Relaxed structures from a DFT study of an O vacancy near the interface of Si4O5N2 on Si(001)

They can include metastable forms and reference structures, such as a clean host or a free molecule. Learned potentials proposed many of the starting structures, and made any amorphous part.

A reaction's end (H7N22O53Si154, net moment 1 μB), relaxed in r2SCAN:
236
Lattice="11.5491 0 0 0 11.5491 0 -0.5436 -0.5228 28.8671" pbc="T T T"
O 10.95 7.443 0.166
O 0.423 11.374 0.306
O 3.329 11.35 0.316
Si 10.33 11.446 0.5
Si 2.214 3.615 0.628
Si 9.342 3.927 0.628
O 5.18 6.076 0.587
Si 4.601 7.589 0.629
Si 4.973 11.302 0.62
Si 5.241 3.35 0.857
Si 9.504 7.519 1.014
Si 2.3 7.629 1.001
Si 1.875 11.382 1.119
Si 9.579 1.827 1.8
O 5.595 8.125 1.804
Si 5.494 5.304 2.046
Si 1.797 5.566 2.007
Si 9.562 9.632 1.982
Si 5.502 1.5 2.133
Si 1.848 1.869 2.203
Si 9.387 5.594 2.264
Si 5.554 9.706 2.281
Si 1.834 9.451 2.374
Si 7.6 1.745 3.258
Si 11.368 1.875 3.399
Si 11.419 5.588 3.435
Si 7.396 5.654 3.438
Si 7.623 9.684 3.401
Si 3.651 5.587 3.495
Si 11.355 9.474 3.515
Si 3.7 1.748 3.615
Si 3.704 9.579 3.73
Si 7.5 3.671 4.727
Si 7.496 7.642 4.722
Si 11.37 -0.086 4.778
Si 7.585 -0.039 4.822
Si 11.382 3.715 4.85
Si 11.361 7.517 4.817
Si 3.699 3.704 4.903
Si 3.698 7.528 4.871
Si 3.64 -0.085 5.035
Si 9.408 7.535 6.139
Si 9.48 -0.106 6.188
Si 1.746 3.68 6.227
Si 5.642 3.672 6.205
Si 9.416 3.7 6.156
Si 1.736 7.535 6.186
Si 5.633 7.558 6.188
Si 1.669 11.431 6.245
Si 5.652 11.429 6.212
Si 5.64 5.619 7.546
Si 9.411 5.622 7.536
Si 1.7 9.47 7.53
Si 5.603 9.481 7.546
Si 9.437 9.475 7.508
Si 1.715 1.772 7.601
Si 5.615 1.761 7.584
Si 9.447 1.787 7.564
Si 1.736 5.621 7.569
Si 3.666 1.724 8.907
Si 7.524 1.735 8.933
Si 11.356 1.755 8.95
Si 3.685 5.61 8.905
Si 7.522 5.605 8.943
Si 11.345 5.609 8.919
Si 3.635 9.472 8.864
Si 7.524 9.468 8.902
Si 11.347 9.463 8.898
Si 3.663 3.644 10.238
Si 3.64 7.567 10.245
Si -0.192 3.667 10.284
Si 7.502 3.65 10.267
Si -0.191 7.559 10.265
Si 7.511 7.555 10.272
Si 3.638 11.349 10.274
Si -0.192 11.359 10.304
Si 7.503 11.36 10.312
Si 1.756 3.609 11.618
Si 5.566 3.633 11.607
Si 9.417 3.597 11.605
Si 1.728 7.515 11.648
Si 5.559 7.614 11.602
Si 9.442 7.564 11.62
Si 5.539 -0.211 11.65
Si 9.435 -0.202 11.672
Si 1.743 11.326 11.679
Si 5.493 5.634 12.824
Si 9.453 5.564 12.828
Si 1.732 5.53 12.944
Si 1.725 1.701 13.04
Si 5.522 1.705 12.997
Si 9.419 1.708 13.042
Si 1.772 9.408 13.08
Si 9.42 9.444 13.069
Si 5.582 9.471 13.105
Si 7.471 5.694 14.007
Si -0.236 5.358 14.225
Si 7.439 1.656 14.346
Si 3.659 5.603 14.301
Si -0.201 1.633 14.418
Si 3.639 1.74 14.433
Si -0.188 9.347 14.402
Si 3.68 9.394 14.529
Si 7.522 9.558 14.507
Si 7.291 3.779 15.257
Si -0.174 7.271 15.514
Si 7.453 7.456 15.55
Si 3.568 3.731 15.739
Si 3.692 -0.171 15.826
Si -0.295 3.524 15.814
Si -0.21 11.248 15.803
Si 3.683 7.397 15.87
Si 7.569 -0.065 16.03
Si 9.025 3.722 16.723
Si 9.399 6.915 16.686
Si 5.588 4.353 16.775
Si 5.724 6.701 16.937
Si 1.631 6.789 16.925
Si 1.709 0.076 17.055
H 1.692 1.574 17.086
Si 1.658 4.276 17.068
Si 5.538 -0.113 17.32
Si 9.619 -0.09 17.431
N 9.234 5.282 17.396
O 8.255 2.618 17.745
O 1.334 7.753 18.232
O 5.321 10.04 18.221
O 6.019 3.865 18.319
N 9.627 7.514 18.29
O 9.32 10.136 18.322
N 5.607 1.256 18.455
O 1.918 3.59 18.548
O 6.216 6.824 18.503
O 10.195 0.976 18.573
Si 6.863 2.507 18.603
Si 9.635 5.92 18.916
Si 9.219 8.823 19.243
Si 1.801 -0.17 19.404
O 11.082 5.408 19.449
O 3.404 8.571 19.559
Si 4.395 9.86 19.57
N 3.517 -0.194 19.662
Si 1.8 8.263 19.688
Si 4.498 1.234 19.824
Si 7.068 6.961 19.88
N 7.666 8.593 19.922
N 1.005 1.362 19.983
Si 1.867 2.929 20.036
Si 10.834 1.156 20.076
O 7.382 2.275 20.11
N 8.454 5.862 20.136
N 1.152 9.858 20.083
O 10.244 8.806 20.512
N 3.44 2.448 20.583
O 1.372 6.986 20.672
O 7.525 -0.349 20.76
Si 0.414 5.623 20.804
O 5.369 9.657 20.844
O 10.584 -0.196 20.936
O 10.133 2.346 20.93
O 1.255 4.192 20.959
H 6.098 6.732 20.952
Si 6.984 9.692 21.025
Si -0.257 9.895 21.106
Si 7.038 1.136 21.236
N 5.355 1.118 21.363
Si 9.019 5.595 21.743
N 10.754 5.847 22.037
Si 3.893 1.614 22.114
H 2.926 0.519 22.228
O 8.683 4.091 22.249
Si 9.27 2.586 22.301
O 7.99 1.589 22.467
O 7.378 9.238 22.543
O 8.103 6.643 22.577
H 0.859 -0.33 22.962
Si 7.272 7.815 23.309
O 5.681 7.453 23.366
O 10.225 2.346 23.581
O 4.021 2.157 23.651
Si 11.005 6.192 23.715
H 1.279 4.721 23.789
O 10.883 7.788 24.056
N 0.903 5.493 24.325
O 3.284 8.157 24.302
Si 1.143 -0.351 24.407
H 7.135 4.433 24.373
O 9.694 5.591 24.474
O 2.686 0.063 24.637
Si 4.751 7.566 24.684
N 7.881 7.807 24.913
Si 3.736 1.229 24.995
N 0.932 9.611 25.038
O 0.192 0.768 25.091
Si 10.489 1.787 25.076
N 7.169 5.016 25.198
Si 8.441 6.153 25.334
Si 10.965 8.859 25.283
O 9.842 10.021 25.349
O 4.655 6.09 25.39
O 5.092 0.499 25.468
Si 2.243 8.614 25.479
O 9.205 1.003 25.665
N 5.418 8.685 25.809
O 10.804 3.04 26.027
Si 1.395 5.66 25.978
Si 7.098 8.893 26.028
N 7.321 10.611 26.034
O 3.113 2.138 26.164
Si 5.795 5.221 26.191
O 1.813 7.207 26.157
Si 8.949 11.062 26.238
O 2.555 4.639 26.469
O 2.999 9.47 26.611
Si 6.026 0.007 26.709
O 10.909 8.06 26.692
N 5.174 3.759 26.844
N 0.062 5.405 27.043
N 8.929 6.251 26.956
Si 3.471 3.439 27.073
Si 4.483 9.175 27.152
O 6.591 1.351 27.424
Si -0.38 3.784 27.403
O 6.344 6.122 27.434
Si 10.51 6.663 27.427
O 7.494 8.457 27.55
O 9.286 10.998 27.824
N 5.134 10.604 27.876
Si 6.154 2.831 27.976
Si 7.678 6.878 27.959
O 0.79 2.933 28.122
O 4.374 7.955 28.196
O 7.524 3.537 28.472
O 10.015 3.784 28.506
H 1.257 7.363 28.508
N 3.237 3.075 28.765

A reaction's end (H7N22O53Si154, net moment 1 μB), relaxed in HSE06:
236
Lattice="11.5491 0 0 0 11.5491 0 -0.5436 -0.5228 28.8671" pbc="T T T"
O 10.95 7.412 0.18
O 0.416 11.383 0.341
O 3.324 11.353 0.343
Si 10.326 11.451 0.533
Si 2.212 3.622 0.65
Si 9.339 3.916 0.641
O 5.18 6.085 0.618
Si 4.965 11.302 0.635
Si 4.601 7.594 0.665
Si 5.222 3.358 0.873
Si 9.506 7.514 1.02
Si 2.299 7.627 1.033
Si 1.871 11.387 1.143
Si 9.579 1.829 1.831
O 5.583 8.128 1.847
Si 1.8 5.567 2.037
Si 9.566 9.627 1.998
Si 5.494 1.505 2.146
Si 5.487 5.307 2.07
Si 1.851 1.875 2.225
Si 9.389 5.59 2.272
Si 5.548 9.712 2.305
Si 1.831 9.455 2.395
Si 7.594 1.747 3.273
Si 11.37 1.881 3.421
Si 7.624 9.684 3.413
Si 3.65 5.592 3.52
Si 11.417 5.59 3.452
Si 7.398 5.65 3.452
Si 11.353 9.476 3.534
Si 3.7 1.753 3.635
Si 3.699 9.588 3.751
Si 7.498 3.671 4.742
Si 7.496 7.644 4.731
Si 11.368 -0.082 4.791
Si 7.583 -0.037 4.833
Si 11.358 7.52 4.832
Si 3.699 3.708 4.921
Si 11.38 3.72 4.868
Si 3.695 7.535 4.888
Si 3.637 -0.078 5.054
Si 9.405 7.539 6.149
Si 9.478 -0.101 6.198
Si 1.744 3.686 6.241
Si 5.641 3.676 6.22
Si 9.412 3.703 6.168
Si 1.733 7.54 6.199
Si 5.634 7.563 6.198
Si 5.652 11.432 6.223
Si 1.664 -0.112 6.258
Si 9.408 5.627 7.544
Si 1.696 9.475 7.539
Si 9.434 9.48 7.514
Si 1.711 1.778 7.611
Si 5.614 1.764 7.593
Si 9.444 1.791 7.573
Si 1.733 5.627 7.58
Si 5.637 5.625 7.555
Si 5.602 9.485 7.555
Si 3.663 1.728 8.912
Si 7.522 1.739 8.94
Si 3.683 5.617 8.912
Si 7.519 5.613 8.949
Si 11.34 5.616 8.925
Si 3.632 9.478 8.869
Si 7.522 9.474 8.908
Si 11.343 9.47 8.904
Si 11.351 1.761 8.957
Si 3.658 3.65 10.239
Si 3.636 7.575 10.248
Si 7.501 -0.183 10.317
Si 11.353 -0.185 10.309
Si 7.499 3.657 10.267
Si 11.353 3.674 10.287
Si 7.508 7.562 10.276
Si 11.353 7.567 10.269
Si 3.633 11.354 10.277
Si 1.751 3.617 11.617
Si 5.563 3.638 11.602
Si 9.413 3.606 11.603
Si 1.722 7.523 11.649
Si 5.555 7.623 11.601
Si 9.438 7.574 11.622
Si 5.535 -0.205 11.65
Si 9.431 -0.195 11.675
Si 1.738 11.333 11.681
Si 5.489 5.639 12.813
Si 9.45 5.572 12.823
Si 1.728 5.538 12.941
Si 1.719 1.711 13.038
Si 5.517 1.714 12.99
Si 9.413 1.718 13.039
Si 1.765 9.416 13.081
Si 5.579 9.478 13.105
Si 9.414 9.453 13.071
Si 7.464 5.702 13.994
Si -0.24 5.367 14.22
Si 7.433 1.667 14.338
Si 3.66 5.608 14.289
Si -0.208 1.647 14.412
Si 3.636 1.749 14.422
Si -0.195 9.356 14.402
Si 3.675 9.399 14.523
Si 7.515 9.569 14.507
Si 7.289 3.791 15.248
Si -0.181 7.278 15.51
Si 7.447 7.459 15.535
Si 3.565 3.74 15.724
Si -0.222 -0.285 15.796
Si 3.684 -0.161 15.813
Si 11.247 3.538 15.806
Si 3.686 7.397 15.853
Si 7.554 -0.047 16.022
Si 9.016 3.733 16.721
Si 9.388 6.913 16.677
Si 5.583 4.362 16.758
Si 5.724 6.705 16.928
Si 1.636 6.789 16.903
Si 1.7 0.115 17.032
H 1.685 1.613 17.034
Si 1.657 4.286 17.05
Si 5.52 -0.094 17.316
Si 9.6 -0.075 17.42
N 9.231 5.288 17.398
O 8.24 2.624 17.734
O 1.359 7.746 18.213
O 5.306 10.064 18.217
O 6.006 3.87 18.299
N 9.595 7.526 18.275
O 9.272 10.14 18.277
N 5.586 1.273 18.446
O 1.919 3.613 18.534
O 6.216 6.834 18.492
O 10.178 0.959 18.587
Si 6.847 2.515 18.59
Si 9.619 5.941 18.914
Si 9.19 8.843 19.218
Si 1.791 -0.142 19.374
O 11.065 5.442 19.454
N 3.502 -0.172 19.648
O 3.4 8.594 19.556
Si 4.384 9.886 19.565
Si 1.8 8.283 19.663
Si 4.481 1.253 19.816
Si 7.058 6.978 19.873
N 7.65 8.611 19.92
N 0.996 1.39 19.955
Si 1.857 2.955 20.021
N 1.146 9.879 20.035
Si 10.831 1.167 20.079
O 7.36 2.277 20.097
N 8.446 5.888 20.139
O 10.228 8.859 20.466
N 3.423 2.463 20.579
O 1.353 7.023 20.662
O 7.51 -0.338 20.784
Si 0.404 5.655 20.8
O 5.355 9.682 20.839
O 10.118 2.344 20.934
O 1.246 4.223 20.939
H 6.085 6.749 20.944
O 10.629 -0.169 20.97
Si 6.967 9.703 21.03
Si -0.25 9.911 21.05
Si 7.013 1.15 21.231
N 5.331 1.131 21.352
Si 9.014 5.617 21.743
N 10.749 5.876 22.041
Si 3.867 1.618 22.107
H 2.88 0.534 22.221
O 8.686 4.108 22.231
Si 9.249 2.598 22.297
H 0.043 9.533 22.427
O 7.956 1.62 22.459
O 7.351 9.235 22.543
O 8.086 6.651 22.579
Si 7.253 7.816 23.314
O 5.666 7.452 23.381
O 4.011 2.141 23.649
O 10.182 2.355 23.59
Si 10.992 6.192 23.728
H 1.263 4.719 23.789
O 10.875 7.776 24.11
N 0.886 5.483 24.331
O 3.283 8.148 24.327
Si 1.159 -0.379 24.37
H 7.131 4.432 24.392
O 9.672 5.589 24.465
O 2.695 0.047 24.657
Si 4.751 7.563 24.707
N 7.864 7.809 24.917
O 0.192 0.757 25.014
Si 3.741 1.221 24.999
Si 10.489 1.772 25.064
N 0.936 9.598 25.066
N 7.165 5.018 25.212
Si 8.432 6.16 25.335
Si 10.972 8.848 25.331
O 4.661 6.091 25.414
O 9.84 9.996 25.41
O 5.097 0.494 25.473
Si 2.243 8.593 25.506
O 9.225 0.982 25.682
N 5.414 8.685 25.83
O 10.838 3.003 26.029
Si 1.384 5.641 25.981
Si 7.093 8.895 26.04
N 7.32 10.612 26.059
O 3.131 2.134 26.17
Si 5.8 5.222 26.212
O 1.812 7.182 26.167
Si 8.95 11.056 26.275
O 2.544 4.62 26.465
O 2.995 9.439 26.645
Si 6.017 0.005 26.723
O 10.935 8.05 26.737
N 5.172 3.764 26.866
N 0.053 5.383 27.046
N 8.935 6.263 26.952
Si 3.469 3.436 27.081
Si 4.484 9.168 27.178
O 6.567 1.351 27.441
Si -0.387 3.761 27.407
Si 10.515 6.647 27.443
O 6.356 6.116 27.454
O 7.494 8.455 27.557
N 5.124 10.605 27.892
O 9.274 11.011 27.863
Si 6.137 2.828 27.998
Si 7.688 6.88 27.961
O 0.773 2.932 28.161
O 4.388 7.964 28.238
O 7.501 3.519 28.519
O 9.983 3.753 28.48
H 1.256 7.341 28.537
N 3.227 3.084 28.774

A reaction's end (H7N22O53Si154, net moment 1 μB), relaxed in HSE06 under constraints:
236
Lattice="11.5491 0 0 0 11.5491 0 -0.5436 -0.5228 28.8671" pbc="T T T"
O 10.918 7.282 0.136
O 0.378 11.348 0.32
O 3.282 11.304 0.328
Si 9.3 3.815 0.538
Si 10.288 11.413 0.53
O 5.13 6.028 0.593
Si 4.924 11.241 0.61
Si 2.193 3.561 0.669
Si 4.558 7.539 0.652
Si 5.168 3.284 0.817
Si 9.481 7.44 0.983
Si 2.265 7.578 1.038
Si 1.831 11.345 1.131
Si 9.566 1.787 1.828
O 5.567 8.081 1.808
Si 5.46 5.237 2.03
Si 1.802 5.518 2.049
Si 9.556 9.564 1.972
Si 5.474 1.453 2.121
Si 1.843 1.823 2.242
Si 9.39 5.501 2.2
Si 5.532 9.662 2.277
Si 1.81 9.419 2.391
Si 7.577 1.716 3.259
Si 11.358 1.857 3.423
Si 11.4 5.55 3.432
Si 7.398 5.593 3.399
Si 7.614 9.643 3.39
Si 3.657 5.559 3.52
Si 11.335 9.448 3.53
Si 3.703 1.716 3.637
Si 3.692 9.56 3.738
Si 7.497 3.646 4.731
Si 7.502 7.598 4.699
Si 7.584 -0.071 4.817
Si 11.355 7.489 4.821
Si 11.365 11.445 4.792
Si 3.707 3.68 4.921
Si 11.38 3.7 4.87
Si 3.703 7.512 4.883
Si 3.648 11.44 5.056
Si 9.406 7.528 6.142
Si 9.477 -0.106 6.197
Si 1.752 3.682 6.242
Si 5.651 3.671 6.222
Si 9.413 3.698 6.167
Si 1.738 7.53 6.193
Si 5.649 7.552 6.189
Si 5.665 11.424 6.227
Si 1.673 11.432 6.258
Si 9.42 5.627 7.548
Si 1.714 9.473 7.54
Si 9.447 9.477 7.514
Si 1.731 1.78 7.618
Si 5.635 1.766 7.6
Si 9.457 1.792 7.578
Si 1.752 5.627 7.586
Si 5.655 5.625 7.56
Si 5.627 9.48 7.557
Si 3.687 1.756 8.928
Si 3.705 5.636 8.925
Si 11.359 5.633 8.931
Si 3.657 9.498 8.875
Si 7.545 9.492 8.92
Si 11.362 9.488 8.908
Si 7.543 1.762 8.955
Si 11.371 1.782 8.963
Si 7.538 5.631 8.961
Si -0.166 -0.158 10.318
Si 3.669 -0.165 10.29
Si 7.533 -0.157 10.332
Si -0.166 3.699 10.3
Si 3.694 3.68 10.27
Si 7.529 3.685 10.29
Si -0.166 7.59 10.277
Si 3.668 7.602 10.262
Si 7.54 7.587 10.291
Si 1.78 3.667 11.643
Si 5.605 3.688 11.644
Si 9.45 3.65 11.629
Si 9.474 7.615 11.637
Si 5.59 7.668 11.619
Si 1.773 -0.165 11.694
Si 5.573 -0.155 11.674
Si 9.468 -0.148 11.693
Si 1.755 7.57 11.662
Si 9.498 5.623 12.851
Si 5.546 5.703 12.857
Si 5.57 1.762 13.035
Si 1.768 5.598 12.97
Si 1.758 1.764 13.067
Si 9.458 1.767 13.068
Si 1.811 9.472 13.092
Si 5.625 9.53 13.124
Si 9.461 9.502 13.086
Si 7.529 5.783 14.043
Si -0.196 5.458 14.263
Si 3.703 5.684 14.32
Si 7.494 1.728 14.394
Si -0.142 9.438 14.418
Si -0.167 1.723 14.454
Si 3.677 1.819 14.456
Si 3.721 9.467 14.54
Si 7.569 9.634 14.525
Si 7.346 3.868 15.288
Si -0.106 7.381 15.55
Si 7.548 7.552 15.592
Si -0.172 -0.216 15.833
Si 3.732 -0.096 15.838
Si -0.246 3.633 15.841
Si 3.623 3.822 15.758
Si 3.745 7.48 15.887
Si 7.638 -0.009 16.074
Si 9.083 3.871 16.753
Si 5.642 4.452 16.801
Si 9.502 7.093 16.789
Si 5.799 6.806 16.951
Si 1.698 6.905 16.964
Si 1.752 0.16 17.073
H 1.742 1.66 17.094
Si 1.716 4.392 17.079
Si 5.587 -0.036 17.317
N 9.309 5.437 17.419
Si 9.699 -0.033 17.515
O 8.323 2.76 17.775
O 5.371 10.117 18.212
O 6.062 3.95 18.342
O 1.393 7.867 18.273
N 5.665 1.349 18.429
N 9.789 7.638 18.428
O 6.311 6.998 18.502
O 9.497 10.223 18.467
O 10.253 1.085 18.613
Si 6.922 2.597 18.604
O 1.985 3.715 18.558
Si 9.718 6.013 18.955
Si 1.86 -0.063 19.423
O 11.147 5.45 19.468
Si 9.433 8.943 19.451
N 3.582 -0.098 19.617
O 3.438 8.67 19.586
Si 4.446 9.945 19.558
Si 1.832 8.377 19.741
Si 4.558 1.327 19.789
Si 7.162 7.079 19.882
N 1.072 1.491 19.98
Si 1.938 3.043 20.035
N 7.838 8.671 20.035
Si 10.901 1.304 20.103
O 7.424 2.305 20.104
N 8.492 5.928 20.119
N 1.246 9.991 20.19
N 3.502 2.529 20.567
O 1.375 7.091 20.711
O 7.58 -0.303 20.836
Si 0.453 5.697 20.829
O 10.427 9.047 20.774
O 5.437 9.711 20.81
O 10.162 2.484 20.939
H 6.159 6.854 20.925
O 10.711 0.008 21.043
O 1.336 4.294 20.981
Si 7.036 9.743 21.08
Si 7.057 1.185 21.237
N 5.379 1.164 21.339
Si -0.042 10.179 21.359
Si 9.007 5.642 21.723
N 10.74 5.857 22.025
H 2.913 0.513 22.057
Si 3.888 1.609 22.062
O 8.609 4.155 22.205
Si 9.241 2.678 22.281
O 7.986 1.66 22.467
O 8.095 6.69 22.556
O 7.306 9.26 22.615
H 9.844 10.208 23.164
Si 7.216 7.802 23.314
O 5.633 7.406 23.353
O 3.934 2.031 23.633
O 10.123 2.486 23.608
H 1.242 4.733 23.697
Si 10.927 6.136 23.714
Si 0.966 10.851 23.961
O 10.73 7.716 24.065
O 2.454 -0.062 24.309
N 0.831 5.44 24.29
O 3.229 8.062 24.285
H 7.071 4.352 24.355
O -0.028 0.485 24.454
O 9.616 5.507 24.45
Si 4.703 7.494 24.672
Si 3.54 1.015 24.886
Si 10.484 1.629 24.922
N 7.803 7.737 24.921
N 0.858 9.444 24.961
N 7.098 4.94 25.175
Si 8.365 6.08 25.31
Si 10.893 8.733 25.321
O 4.865 0.229 25.396
O 4.601 6.018 25.369
Si 2.176 8.481 25.462
O 9.775 9.877 25.517
O 9.225 0.889 25.625
N 5.347 8.611 25.811
Si 1.334 5.529 25.937
O -0.466 2.688 25.978
Si 7.027 8.823 26.035
N 7.248 10.546 26.029
O 3.022 1.938 26.113
Si 5.725 5.137 26.171
O 1.802 7.06 26.158
Si 8.878 11.001 26.282
O 2.46 4.451 26.37
Si 5.886 -0.098 26.632
O 2.911 9.368 26.585
O 10.931 7.888 26.695
N 5.08 3.669 26.791
N 8.869 6.174 26.927
Si 3.387 3.274 26.996
N -0.014 5.223 26.975
Si 4.394 9.095 27.145
O 6.43 1.285 27.278
Si -0.402 3.577 27.324
O 6.296 6.021 27.421
Si 10.464 6.498 27.402
O 7.424 8.375 27.549
Si 6.048 2.736 27.922
Si 7.626 6.795 27.937
N 5.047 10.526 27.858
O 9.181 11.013 27.877
O 9.834 3.544 28.23
O 4.302 7.893 28.206
O 0.682 2.842 28.251
O 7.4 3.4 28.501
H 1.212 7.273 28.541
N 3.169 2.984 28.714

A reaction's end (H7N22O53Si154, net moment 1 μB), relaxed in HSE06:
236
Lattice="11.5491 0 0 0 11.5491 0 -0.5436 -0.5228 28.8671" pbc="T T T"
O 10.963 7.371 0.17
O 3.335 11.349 0.336
O 0.425 11.382 0.342
Si 10.335 11.453 0.539
Si 9.358 3.899 0.621
O 5.196 6.081 0.617
Si 4.976 11.298 0.629
Si 2.228 3.622 0.668
Si 4.615 7.59 0.661
Si 5.233 3.354 0.878
Si 9.521 7.503 1.012
Si 2.314 7.623 1.03
Si 1.883 11.386 1.139
Si 9.593 1.826 1.836
O 5.598 8.127 1.841
Si 1.819 5.568 2.045
Si 9.584 9.619 1.991
Si 5.506 1.499 2.146
Si 5.506 5.306 2.069
Si 1.868 1.869 2.232
Si 9.417 5.577 2.257
Si 5.564 9.711 2.299
Si 1.846 9.454 2.39
Si 7.607 1.745 3.273
Si 11.385 1.881 3.423
Si 7.424 5.643 3.44
Si 7.642 9.68 3.406
Si 3.671 5.593 3.522
Si 11.434 5.591 3.453
Si 11.369 9.476 3.531
Si 3.717 1.749 3.64
Si 3.715 9.588 3.747
Si 7.513 3.67 4.739
Si 7.515 7.639 4.722
Si 11.382 -0.082 4.79
Si 7.599 -0.042 4.828
Si 11.374 7.521 4.83
Si 3.715 3.708 4.921
Si 11.395 3.721 4.868
Si 3.712 7.538 4.886
Si 3.652 -0.082 5.056
Si 9.42 7.542 6.146
Si 9.492 -0.1 6.195
Si 1.759 3.689 6.24
Si 5.657 3.679 6.218
Si 9.426 3.706 6.166
Si 1.748 7.543 6.196
Si 5.653 7.564 6.192
Si 5.668 11.432 6.22
Si 1.678 -0.11 6.257
Si 9.421 5.631 7.541
Si 1.71 9.478 7.537
Si 9.447 9.483 7.512
Si 1.725 1.781 7.609
Si 5.629 1.767 7.59
Si 9.457 1.794 7.57
Si 1.747 5.631 7.578
Si 5.652 5.629 7.552
Si 5.619 9.486 7.552
Si 3.677 1.734 8.909
Si 7.536 1.745 8.937
Si 3.697 5.623 8.909
Si 7.533 5.619 8.947
Si 11.353 5.622 8.922
Si 3.647 9.483 8.865
Si 7.537 9.48 8.907
Si 11.356 9.475 8.901
Si 11.364 1.767 8.954
Si 3.671 3.657 10.236
Si 3.648 7.582 10.246
Si -0.185 -0.177 10.305
Si 7.513 -0.176 10.314
Si -0.184 3.681 10.283
Si 7.511 3.664 10.264
Si -0.184 7.574 10.265
Si 7.521 7.569 10.274
Si 3.647 11.361 10.273
Si 5.548 -0.195 11.648
Si 1.763 3.626 11.613
Si 5.575 3.648 11.6
Si 9.425 3.615 11.6
Si 1.733 7.533 11.645
Si 5.567 7.633 11.598
Si 9.45 7.583 11.62
Si 1.75 -0.206 11.676
Si 9.444 -0.185 11.672
Si 9.462 5.582 12.82
Si 5.501 5.651 12.811
Si 1.738 5.548 12.937
Si 1.729 1.721 13.034
Si 5.529 1.724 12.988
Si 9.424 1.729 13.037
Si 1.776 9.427 13.075
Si 5.589 9.49 13.101
Si 9.424 9.463 13.068
Si 7.477 5.716 13.992
Si -0.23 5.379 14.218
Si 7.444 1.68 14.338
Si 3.669 5.621 14.284
Si -0.199 1.661 14.411
Si 3.646 1.762 14.418
Si -0.183 9.37 14.396
Si 3.684 9.413 14.518
Si 7.525 9.584 14.503
Si 7.296 3.806 15.245
Si -0.168 7.293 15.504
Si 7.46 7.476 15.532
Si 3.573 3.754 15.719
Si -0.216 -0.272 15.792
Si 3.691 -0.147 15.808
Si -0.294 3.552 15.807
Si 3.694 7.412 15.847
Si 7.563 -0.035 16.022
Si 9.023 3.755 16.719
Si 9.403 6.942 16.676
Si 5.588 4.38 16.753
Si 5.733 6.724 16.92
Si 1.646 6.804 16.9
Si 1.707 0.131 17.025
H 1.691 1.63 17.024
Si 1.667 4.3 17.049
Si 5.525 -0.079 17.312
Si 9.611 -0.06 17.421
N 9.241 5.315 17.39
O 8.242 2.649 17.732
O 1.364 7.764 18.207
O 5.31 10.079 18.212
O 6.006 3.889 18.296
N 9.62 7.552 18.276
O 9.298 10.163 18.294
N 5.587 1.291 18.439
O 1.935 3.628 18.532
O 6.225 6.86 18.483
O 10.183 0.992 18.573
Si 6.847 2.534 18.585
Si 9.633 5.963 18.906
Si 9.213 8.863 19.231
Si 1.792 -0.124 19.366
O 11.075 5.454 19.445
N 3.503 -0.157 19.639
O 3.401 8.61 19.551
Si 4.386 9.901 19.559
Si 1.8 8.303 19.659
Si 4.482 1.267 19.811
N 0.997 1.409 19.947
Si 7.068 7.001 19.863
N 7.666 8.631 19.919
Si 1.863 2.969 20.019
N 1.146 9.899 20.027
Si 10.831 1.195 20.069
O 7.357 2.292 20.091
N 8.455 5.913 20.123
O 10.241 8.879 20.493
N 3.423 2.468 20.584
O 1.356 7.041 20.656
O 7.515 -0.323 20.777
Si 0.413 5.669 20.792
O 5.361 9.693 20.829
O 10.112 2.371 20.925
O 1.254 4.239 20.934
H 6.094 6.768 20.932
O 10.625 -0.141 20.954
Si 6.972 9.719 21.026
Si -0.239 9.948 21.061
Si 7.009 1.161 21.222
N 5.33 1.133 21.346
Si 9.019 5.641 21.726
N 10.754 5.885 22.031
Si 3.863 1.608 22.106
H 2.887 0.518 22.234
O 8.656 4.138 22.199
Si 9.226 2.633 22.275
O 7.947 1.64 22.449
H 0.084 9.635 22.449
O 7.348 9.255 22.543
O 8.105 6.681 22.565
Si 7.264 7.832 23.308
O 5.681 7.449 23.376
O 4.023 2.134 23.646
O 10.129 2.44 23.59
Si 11.006 6.198 23.716
H 1.241 4.687 23.781
O 10.924 7.785 24.097
N 0.894 5.471 24.315
O 3.29 8.12 24.317
H 7.121 4.45 24.368
O 9.683 5.606 24.455
O 2.655 0.088 24.687
O 0.12 0.681 24.689
Si 4.763 7.552 24.7
N 7.88 7.815 24.91
Si 3.758 1.225 24.998
Si 10.497 1.749 24.994
N 0.95 9.591 25.116
N 7.171 5.019 25.2
Si 8.438 6.161 25.326
Si 10.986 8.836 25.338
Si 1.235 -0.267 25.414
O 4.67 6.082 25.409
O 5.113 0.486 25.46
Si 2.251 8.553 25.495
O 9.856 9.983 25.451
O 9.251 0.978 25.677
N 5.428 8.678 25.822
O 10.969 2.909 26.002
Si 1.385 5.612 25.969
Si 7.108 8.894 26.036
N 7.332 10.611 26.059
O 3.162 2.129 26.187
Si 5.811 5.219 26.208
O 1.824 7.148 26.166
Si 8.96 11.059 26.282
O 2.549 4.601 26.46
O 3.011 9.42 26.623
Si 6.028 0.004 26.716
O 10.932 8.004 26.725
N 5.184 3.766 26.87
N 8.931 6.241 26.946
N 0.05 5.338 27.026
Si 3.485 3.437 27.092
Si 4.5 9.16 27.17
O 6.576 1.351 27.435
Si -0.361 3.707 27.381
O 6.359 6.117 27.449
Si 10.516 6.605 27.431
O 7.508 8.45 27.552
N 5.13 10.602 27.882
O 9.272 11.031 27.873
Si 6.142 2.824 28.001
Si 7.696 6.874 27.956
O 0.783 2.915 28.19
O 4.397 7.96 28.233
O 9.96 3.678 28.397
O 7.492 3.522 28.542
H 1.267 7.327 28.533
N 3.238 3.089 28.784
